Computed properties of Zn2V3FeO8 (R-3m)

Zn2V3FeO8 was derived from Zn2V3MnO8 (C2/m; itself a constructed crystal) by replacing Mn by Fe.

Method
Structure relaxed by PBEsol in the program VASP. Also run on that structure: r2SCAN (VASP). Relaxed separately: the machine-learned potential PET-OMat-S.

Computing times, on virtual CPUs of a shared Intel Xeon server
Method | k-points | One run
PBEsol (VASP) | 7×7×7 | 2.7 min on 8 CPUs
r2SCAN (VASP) | 7×7×7 | 12 min on 16 CPUs
PET-OMat-S | n/a | under 1 s on 1 CPU
One run is the wall time to compute the 14-atom cell from scratch, at fixed geometry with those k-points, plus any analysis of its bands, orbitals and charges, which differs between methods.

PBEsol often misses the gap of magnetic compounds like this one. Bulk Zn2V3FeO8 was computed with parallel spins. At its relaxed geometry under PBEsol, one antiparallel start ends about 80 meV per magnetic atom lower, so the moment, gap and stability given are not the ground state's.

Properties
Property | Method and value
Formation energy (eV/atom) | PBEsol gives −1.928
Spin moment per atom (μB) | PBEsol gives 0.58, r2SCAN gives 0.71
Volume per atom (Å³) | PBEsol gives 10.29, PET-OMat-S gives 11.19
Bulk modulus (GPa) | PET-OMat-S gives 143

It has no band gap in PBEsol, and the states at the Fermi level are mainly V d and Fe d. PBEsol+DMFT in the program w2dynamics has no result, as it moved more charge than its fixed density allows.

Stability
At 0 K, PET-OMat-S finds no imaginary vibration at the zone centre.

Structure
The crystal is trigonal (R-3m). Its primitive cell in POSCAR format:
Zn2V3FeO8
1.0
2.9186 -5.0553 0
5.8373 -0.0001 0
-2.9187 1.6851 4.8811
O V Fe Zn
8 3 1 2
Direct
0.2413 0.2413 0.724
0.7587 0.7587 0.276
0.2452 0.2452 0.2711
0.7548 0.7548 0.7289
0.7807 0.2452 0.2711
0.2193 0.7548 0.7289
0.7548 0.2193 0.7289
0.2452 0.7807 0.2711
0 0 0.5
0 0.5 0.5
0.5 0 0.5
0 0 0
0.3751 0.3751 0.1252
0.6249 0.6249 0.8748